Relaxed structures: amorphous Al45Y30Si25 oxide

A learned potential made each cell by melting and quenching, and DFT then relaxed it at 0 K.

A cell of the glass, with its volume free (Al17O62Si10Y11), relaxed in r2SCAN+rVV10:
100
Lattice="10.9008 0 0 0 10.9008 0 0 0 10.9008" pbc="T T T"
O 8.752 0.399 0.04
Y 1.677 7.577 0.061
Si 4.963 2.199 0.186
O 5.985 7.079 0.194
O 9.273 2.988 0.626
O 1.41 3.139 0.626
Al 1.257 1.395 0.68
O 6.458 1.918 0.796
O 0.773 5.572 0.785
O 5.131 9.627 0.773
O 10.734 8.678 0.92
Y 7.275 3.986 1.047
Si 9.326 1.454 1.114
Si 5.037 8.02 1.123
O 3.574 7.306 1.182
O 2.486 0.344 1.297
O 10.778 0.922 1.645
O 4.092 2.352 1.558
Si 1.338 4.338 1.715
Y 6.533 0.161 2.266
O 8.021 9.269 2.305
Si 3.347 1.161 2.378
O 8.537 1.148 2.53
O 2.629 4.776 2.517
Y 10.098 9.837 2.582
O 6.272 5.116 2.738
O 5.536 7.829 2.673
O 0.196 3.861 2.811
O 4.436 0.232 3.117
Y 4.112 6.009 3.175
O 8.715 4.573 3.311
O 2.268 1.873 3.367
Al 7.089 8.28 3.368
Si 10.297 4.756 3.883
Si 7.376 5.361 3.912
O 6.595 2.273 3.958
O 10.772 6.239 4.016
O 3.053 7.724 4.04
O 7.666 6.899 4.221
O 6.378 9.618 4.267
O 0.136 9.196 4.385
Y 8.898 2.023 4.572
Y 4.085 9.527 4.635
O 4.432 4.042 4.847
Si 1.739 1.496 4.85
O 0.146 1.191 4.953
Si 5.873 3.261 5.022
Y 1.242 7.445 5.073
O 6.926 4.538 5.243
O 2.652 0.223 5.347
O 10.266 3.925 5.29
O 8.547 0.04 5.42
Al 6.968 10.309 5.763
O 2.216 2.691 5.866
Al 3.181 4.134 6.147
Y 10.61 10.204 6.246
O 2.629 5.78 6.264
O 5.288 10.708 6.275
O 5.75 2.388 6.407
O 8.525 2.636 6.697
O 4.219 8.082 6.743
Al 9.908 3.653 6.99
O 1.429 8.697 7.013
O 7.005 9.093 7.016
Y 3.743 1.302 7.112
O 9.799 8.063 7.121
Al 5.146 9.375 7.501
Al 7.061 2.425 7.602
Al 3.282 6.81 7.587
O 1.365 0.478 7.671
O 3.791 3.586 7.739
Al 8.232 8.224 7.89
O 9.45 4.976 7.997
O 9.759 0.522 8.184
O 0.092 2.899 8.187
Al 0.33 7.692 8.208
O 3.699 10.354 8.185
O 6.645 4.038 8.323
Si 0.243 1.307 8.541
O 7.273 6.85 8.465
Al 1.98 9.791 8.516
O 7.057 1.003 8.567
Al 7.894 5.241 8.705
O 4.612 6.102 8.692
O 1.883 6.839 8.721
Al 4.926 4.345 8.814
O 5.443 8.943 9.186
O 0.39 9.212 9.211
Al 8.379 0.127 9.256
Al 5.813 7.256 9.394
O 8.519 9.221 9.367
O 10.326 6.977 9.67
O 0.696 1.083 10.023
O 4.444 1.038 10.101
Y 10.409 4.64 10.14
O 2.751 9.291 10.108
Al 4.303 10.129 10.08
Al 9.961 8.645 10.26
O 5.08 3.702 10.45
O 8.239 5.057 10.4

A cell of the glass, with its volume free (Al18O63Si9Y12), relaxed in r2SCAN+rVV10:
102
Lattice="10.7747 0 0 0 10.7747 0 0 0 10.7747" pbc="T T T"
O 8.954 2.118 0.014
O 3.842 10.381 0.005
O 6.291 0.704 0.096
O 4.808 4.98 0.208
O 7.137 3.914 0.46
Si 7.321 7.157 0.526
Al 2.437 9.246 0.486
O 4.296 2.455 0.562
O 1.376 0.024 0.72
O 1.57 3.352 0.723
O 8.868 7.595 0.683
Si 8.513 3.252 1.074
O 9.748 4.247 1.334
O 1.221 6.041 1.445
O 0.64 8.559 1.363
Y 5.467 9.832 1.48
Al 2.969 2.8 1.579
O 3.55 8.357 1.645
Y 9.384 9.634 1.598
Al 0.641 4.467 1.721
O 6.585 6.455 1.762
O 10.511 1.268 2.245
Si 1.188 0.577 2.261
Y 5.75 3.605 2.326
O 2.524 1.464 2.526
O 7.932 2.763 2.507
O 7.377 9.864 2.467
Al 1.053 7.363 2.574
O 3.495 4.016 2.739
Si 3.717 8.252 3.287
O 0.955 4.001 3.416
Al 6.399 6.562 3.494
O 4.284 9.767 3.533
O 1.375 10.402 3.567
O 10.601 6.914 3.744
O 5.339 1.864 3.759
O 7.913 7.368 3.819
O 2.243 7.809 3.81
Y 9.725 2.817 3.941
O 4.841 7.242 3.867
O 9.516 9.748 3.929
Si 2.501 4.136 4.065
O 6.193 4.861 4.08
O 8.823 4.982 4.227
Al 7.77 9.886 4.203
Si 9.157 6.554 4.402
Y 3.348 0.727 4.501
Al 0.109 10.332 4.817
O 7.598 0.846 4.883
O 2.728 2.821 4.965
O 2.748 5.436 4.953
Si 6.137 1.503 5.138
O 10.678 1.25 5.349
Al 7.405 4.363 5.369
O 6.867 9.083 5.414
O 8.648 3.178 5.8
Y 1.06 6.924 5.805
O 5.135 0.502 5.954
O 9.438 6.89 5.993
O 0.856 9.333 6.065
O 6.17 2.842 6.152
O 6.958 5.605 6.536
Y 4.434 5.83 6.521
O 2.671 0.727 6.639
O 0.617 4.814 6.724
Y 9.231 1.569 7.006
Y 1.965 2.853 7.032
Al 7.241 9.34 7.029
O 2.701 7.088 7.104
Al 8.313 6.44 7.322
O 8.724 10.207 7.34
Al 1.618 10.263 7.344
Al 4.41 10.761 7.511
O 3.508 4.275 7.609
Al 6.079 2.552 7.946
O 7.541 7.865 8.013
O 3.125 9.61 8.051
O 5.807 9.674 8.081
Si 10.661 4.637 8.164
O 10.516 2.982 8.286
O 0.339 0.19 8.383
O 9.304 5.469 8.408
O 4.801 1.425 8.532
O 7.519 1.692 8.468
Al 3.159 7.922 8.549
O 4.732 7.118 8.609
O 10.505 8.206 8.678
Al 9.786 9.736 8.659
O 5.971 4.032 8.821
Al 6.09 8.116 9.006
O 2.282 2.352 9.168
O 0.935 5.128 9.35
Y 3.07 4.317 9.721
Al 7.811 0.951 10.041
O 7.068 6.166 9.999
O 2.222 7.995 10.017
Y 0.494 1.729 10.104
Si 6.19 4.801 10.198
O 9.015 10.397 10.152
Al 4.635 1.092 10.275
Y 0.142 7.015 10.334
O 6.426 8.445 10.737

A cell of the glass, with its volume free (Al17O62Si10Y11), relaxed in r2SCAN+rVV10:
100
Lattice="10.7071 0 0 0 10.7071 0 0 0 10.7071" pbc="T T T"
O 0.978 5.976 0.114
O 3.403 0.36 0.214
O 3.356 7.97 0.343
Y 4.574 4.451 0.496
O 6.777 1.295 0.6
O 8.524 5.297 0.62
O 0.853 8.671 0.784
Si 10.263 9.623 0.826
O 8.78 8.71 0.851
Al 0.324 2.488 0.953
Al 10.261 5.452 1.027
Si 4.859 7.935 0.956
O 9.377 2.06 1.375
O 5.17 6.39 1.446
O 2 2.182 1.487
Si 3.264 1.134 1.649
O 6.481 3.749 1.732
O 0.352 4.074 1.727
O 4.603 2.136 1.761
Si 6.25 2.092 1.877
Y 1.92 7.037 1.899
O 10.281 10.382 2.246
O 3.306 4.597 2.257
O 10.079 6.657 2.299
O 4.826 8.625 2.425
Al 7.146 5.23 2.537
Al 8.725 7.827 2.459
O 7.235 7.011 2.768
O 3.211 0.141 2.86
Al 1.781 3.644 2.859
O 6.869 1.575 3.292
Y 8.957 2.527 3.396
Al 5.357 7.155 3.4
O 0.496 2.497 3.617
O 1.301 8.263 3.627
O 8.325 4.592 3.718
Al 0.099 9.529 3.677
Al 4.346 4.08 3.779
O 1.35 5.277 3.802
O 5.719 5.313 3.801
O 3.438 6.881 3.808
O 3.018 2.817 3.898
O 9.347 8.544 3.94
Y 3.298 9.28 4.256
O 1.091 10.658 4.6
Y 10.29 6.538 4.654
Si 2.533 5.919 4.769
Si 0.769 1.495 4.854
O 5.322 8.223 4.85
O 5.169 2.994 5.093
O 9.865 1.361 5.294
O 3.48 4.762 5.338
Y 6.04 1.025 5.531
Al 3.328 2.848 5.648
Y 7.003 4.706 5.665
O 3.89 0.398 5.919
O 7.803 2.568 5.91
O 1.613 6.58 5.899
O 1.619 2.249 5.992
O 9.394 5.357 6.322
O 7.403 6.869 6.281
Al 6.083 8.076 6.392
O 2.448 9.07 6.429
Si 9.094 1.909 6.625
O 6.791 9.739 6.575
O 10.223 7.864 6.685
Al 1.254 7.896 6.987
Si 3.125 10.365 7.186
O 3.549 2.908 7.418
O 10.035 2.933 7.429
Al 8.806 7.004 7.368
O 8.878 0.67 7.614
O 5.662 4.44 7.581
O 5.127 7.339 7.624
O 5.859 1.653 7.706
Al 10.069 4.651 7.768
Al 7.946 9.924 7.842
O 1.888 0.335 8.039
Si 5.038 3.005 8.083
Y 1.482 2.495 8.257
O 1.013 4.808 8.284
O 4.077 9.952 8.432
Al 5.112 5.916 8.521
O 8.262 8.289 8.56
O 8.937 5.709 8.745
O 1.655 7.632 8.653
Al 1.867 5.996 9.294
O 7.949 3.438 9.418
O 3.6 5.506 9.422
O 7.397 10.406 9.455
Y 5.318 0.533 9.724
O 4.772 2.824 9.679
Si 7.871 4.968 9.835
O 6.379 5.621 9.796
Y 2.149 9.494 9.865
O 0.208 2.456 9.954
Y 8.752 1.525 10.05
Al 7.604 8.791 10.167
O 10.281 10.479 10.197
O 5.972 8.584 10.689

A cell of the glass, with its volume free (Al17O60Si9Y11), relaxed in r2SCAN+rVV10:
97
Lattice="10.679 0 0 0 10.679 0 0 0 10.679" pbc="T T T"
O 1.485 2.645 0.005
Y 5.646 1.824 0.207
Al 4.508 4.597 0.408
O 5.708 8.422 0.365
O 0.246 4.878 0.583
O 10.286 7.749 0.618
O 7.749 6.269 0.654
Al 0.481 9.275 0.721
O 9.935 10.497 0.745
Y 8.04 4.054 0.814
O 7.004 0.041 0.929
Y 3.392 7.952 1.121
O 4.799 6.127 1.306
Al 6.337 7.039 1.289
O 4.183 3.149 1.363
Al 0.574 3.334 1.373
Al 0.167 6.368 1.465
O 9.676 2.687 1.655
O 1.782 9.322 1.884
O 6.846 2.325 2.15
O 1.866 6.411 2.121
Y 8.677 0.816 2.28
O 1.57 3.8 2.814
O 3.358 0.634 2.856
O 9.858 6.015 2.866
O 6.864 7.212 2.966
O 4.346 8.489 2.956
O 7.353 4.567 3.051
Si 2.075 5.292 3.314
Al 8.142 6.088 3.341
Al 1.909 10.374 3.251
Y 3.674 2.75 3.374
O 0.305 0.318 3.533
Si 7.006 3.067 3.612
Al 4.351 10.061 3.743
O 3.597 5.054 3.752
O 10.503 8.416 3.82
Y 5.051 6.679 4.172
O 8.245 2.371 4.341
O 8.627 10.331 4.29
O 5.708 0.12 4.394
Si 10.162 9.876 4.385
Al 10.377 6.798 4.485
O 5.668 3.028 4.561
O 1.288 5.899 4.638
O 2.77 9.782 4.739
O 8.716 6.394 4.971
O 3.38 2.53 5.719
O 6.323 5.674 5.682
O 0.846 2.027 5.844
O 3.525 7.347 5.802
O 6.141 8.147 5.889
O 0.063 9.888 5.949
Y 6.989 10.289 5.989
Y 9.434 2.173 6.141
Al 5.079 2.625 6.242
Al 7.558 7.024 6.163
O 0.156 7.269 6.237
Al 1.928 6.636 6.284
O 8.537 8.524 6.538
Al 2.838 9.476 6.473
Si 2.189 1.919 6.656
Si 10.098 8.651 6.783
Al 4.84 7.705 7
O 2.748 0.441 7.145
O 5.495 1.165 7.081
O 8.576 0.598 7.231
O 7.64 3.635 7.392
O 4.985 3.937 7.419
Al 6.429 5.061 7.358
O 2.255 5.3 7.356
O 2.009 8.222 7.51
O 4.362 9.324 7.464
O 7.621 6.351 7.807
O 4.981 6.351 8.069
Al 4.467 0.281 8.233
O 2.09 2.631 8.172
O 10.017 2.828 8.224
Al 3.799 5.039 8.167
O 10.37 8.873 8.4
Si 8.543 3.36 8.716
Si 1.096 8.041 8.849
O 0.448 6.58 8.986
Y 0.91 4.444 9.132
Y 9.385 0.401 9.291
O 0.917 0.468 9.325
Si 2.015 1.598 9.536
O 8.964 4.699 9.523
O 5.717 10.584 9.468
O 3.592 1.145 9.639
Y 8.805 7.011 9.555
O 7.934 9.113 9.662
O 8.002 2.258 9.826
O 3.274 4.869 9.833
O 1.804 8.622 10.163
O 6.037 3.975 10.443
Si 6.627 9.652 10.44

A cell of the glass, with its volume free (Al16O60Si9Y12), relaxed in r2SCAN+rVV10:
97
Lattice="10.5583 0 0 0 10.5583 0 0 0 10.5583" pbc="T T T"
O 0.63 3.044 0.014
O 5.303 7.801 0.228
O 0.092 8.912 0.284
O 8.091 2.412 0.717
O 8.249 6.717 0.829
O 2.305 0.797 0.918
Y 0.928 5.164 0.887
O 5.04 4.378 0.962
Al 1.623 8.433 0.993
Al 9.854 2.686 1.122
Al 4.027 0.43 1.472
O 5.311 1.662 1.489
O 2.203 6.857 1.492
Y 8.794 8.76 1.663
O 9.654 4.344 1.771
Y 7.423 4.776 1.821
Al 7 1.605 1.878
O 10.503 1.463 2.195
O 4.549 9.455 2.242
Y 4.243 7.024 2.349
O 2.317 4.212 2.44
O 7.383 10.546 2.375
Al 1.55 0.702 2.63
O 1.499 9.37 2.573
Y 4.474 3.208 2.925
O 10.322 7.357 2.871
O 3.235 1.222 3.031
O 6.745 7.851 3.008
Al 6.099 9.528 3.01
O 7.113 2.924 3.145
O 5.002 5.286 3.511
Si 0.356 8.682 3.635
O 9.729 9.78 3.63
O 7.793 5.597 3.85
Si 1.784 4.134 3.967
O 0.298 3.581 4.144
Y 9.751 1.429 4.319
Si 7.264 7.059 4.373
O 3.73 7.494 4.418
O 1.303 0.872 4.507
O 5.014 1.622 4.686
Y 9.859 5.592 4.693
O 6.127 9.763 4.729
O 2.903 3.245 4.771
O 1.648 5.593 4.786
Al 3.217 1.223 4.899
Al 7.242 3.166 4.963
O 8.571 7.687 5.049
O 0.942 8.303 5.096
O 7.519 1.413 5.301
Al 5.126 5.418 5.306
Si 6.087 0.68 5.441
Al 2.317 7.182 5.366
O 6.126 6.91 5.531
O 3.254 10.098 5.544
O 8.86 3.53 5.638
O 5.979 3.986 5.704
Y 4.702 8.729 6.198
O 10.108 1.344 6.534
O 3.86 5.425 6.549
Y 1.423 10.48 6.69
O 9.985 6.155 6.802
O 5.599 0.28 6.912
O 3.073 1.66 6.887
Si 9.541 2.792 6.995
Y 2.55 3.684 6.988
O 2.805 7.698 7.019
Y 9.018 8.069 7.122
O 0.328 3.676 7.363
O 0.116 9.138 7.898
Al 3.315 6.325 8.02
Al 0.182 5.301 8.081
O 7.55 9.392 8.114
O 8.55 2.951 8.212
O 1.857 5.439 8.422
O 4.972 8.479 8.513
Y 4.739 1.289 8.569
O 7.729 6.93 8.802
O 1.484 0.645 8.964
O 5.682 3.263 9.134
O 6.878 1.141 9.318
O 4.268 5.552 9.282
Si 7.869 10.435 9.341
Al 6.592 8.167 9.404
Al 0.24 9.995 9.42
Al 7.423 2.891 9.521
O 9.351 0.386 9.64
O 10.006 5.741 9.619
O 3.287 2.991 9.682
Si 8.425 5.998 9.943
Si 4.576 4.136 9.971
Si 4.257 8.798 9.995
O 7.641 4.611 10.119
O 2.692 8.537 10.142
Al 1.881 1.889 10.154
O 4.46 10.404 10.256
O 7.455 9.321 10.503

A cell of the glass, with its volume free (Al17O62Si10Y11), relaxed in r2SCAN+rVV10:
100
Lattice="10.9313 0 0 0 10.9313 0 0 0 10.9313" pbc="T T T"
Al 2.369 7.737 0.03
Y 1.087 10.635 0.045
Al 8.727 4.563 0.15
O 5.172 10.286 0.1
O 9.567 6.068 0.179
Si 6.342 9.115 0.173
O 3.397 2.929 0.323
O 7.068 4.76 0.354
O 4.586 5.755 0.921
O 1.13 5.418 0.973
O 9.498 3.315 1.249
Y 4.244 0.917 1.513
O 7.233 9.05 1.532
O 8.237 0.775 1.558
Y 0.874 3.193 1.646
O 5.977 2.253 1.659
O 2.458 7.608 1.74
O 0.242 0.553 1.954
Y 9.365 9.846 2.102
O 2.668 10.318 2.162
Al 5.104 6.674 2.299
O 4.865 8.514 2.303
Si 6.999 1.284 2.469
Al 2.196 6.017 2.587
Al 3.196 8.775 2.845
O 5.971 0.091 2.949
O 2.544 1.873 2.881
O 2.362 4.304 2.894
Al 9.089 3.28 3.007
O 9.226 7.222 3.048
Al 1.532 0.382 3.12
O 6.646 6.879 3.092
O 8.301 4.759 3.245
Al 6.371 9.163 3.225
O 0.209 8.981 3.337
O 10.685 2.89 3.575
O 0.835 6.37 3.611
O 3.856 6.447 3.567
O 7.859 2.075 3.678
Si 8.011 6.249 3.689
Si 10.654 7.474 3.787
Si 2.905 3.167 3.882
O 8.055 9.635 4.024
O 4.495 3.297 4.1
O 2.91 8.656 4.613
O 1.457 0.31 4.822
O 5.542 8.825 4.813
Al 4.306 7.5 4.996
O 2.147 3.063 5.298
O 8.027 6.375 5.296
O 10.39 7.694 5.401
Al 7.751 2.131 5.532
Si 8.45 10.2 5.53
Y 0.091 2.015 5.586
Si 4.958 2.82 5.614
Y 0.982 9.334 5.606
O 9.951 10.791 5.575
O 4.514 1.288 5.715
O 7.331 0.424 5.888
O 6.474 3.173 5.877
O 9.129 2.894 6.201
Y 5.16 10.38 6.325
Al 8.903 7.387 6.365
O 4.698 6.756 6.479
O 4.201 3.735 6.708
O 8.33 9.042 6.699
Al 2.335 3.58 7.082
O 0.574 3.397 7.234
O 2.593 5.306 7.417
Al 4.399 5.351 7.404
O 1.52 7.912 7.577
Y 9.773 4.494 7.807
O 3.489 9.987 7.837
O 9.35 6.826 7.926
Al 1.813 6.405 8.436
Al 2.045 9.275 8.483
O 5.704 10.905 8.457
O 8.627 0.372 8.608
O 2.776 2.713 8.575
O 0.583 10.184 8.699
Y 9.513 9.179 8.934
O 5.134 5.142 9.012
Si 7.119 0.263 9.2
O 0.525 5.546 9.283
Al 4.216 10.402 9.465
O 9.12 3.6 9.626
O 3.065 6.713 9.734
Si 2.545 2.236 10.043
O 7.395 9.705 9.96
O 6.944 1.62 10.073
O 3.178 0.715 10.233
Al 4.785 6.358 10.222
O 2.768 9.246 10.157
O 5.689 7.82 10.423
Y 9.213 1.591 10.582
O 0.983 1.987 10.591
O 0.63 7.748 10.644
Y 5.645 3.51 10.669
Si 0.18 6.155 10.774
O 9.921 10.186 10.897
